Relaxed structures: bilayer Ta3SeI7

The layers stand free in vacuum.

One layer alone (7 I, 1 Se and 3 Ta atoms), relaxed in r2SCAN+rVV10:
11
Lattice="7.5737 0 0 -3.7868 6.559 0 0 0 25.92" pbc="T T F"
I 1.916 1.106 14.534
I 5.657 1.106 14.534
I 3.787 4.346 14.534
I 0 4.373 14.96
Ta 0 1.698 16.409
Ta -2.316 5.71 16.409
Ta 2.316 5.71 16.409
I 3.787 0.032 17.939
I 1.921 3.263 17.939
I 5.652 3.263 17.939
Se 0 0 18.289
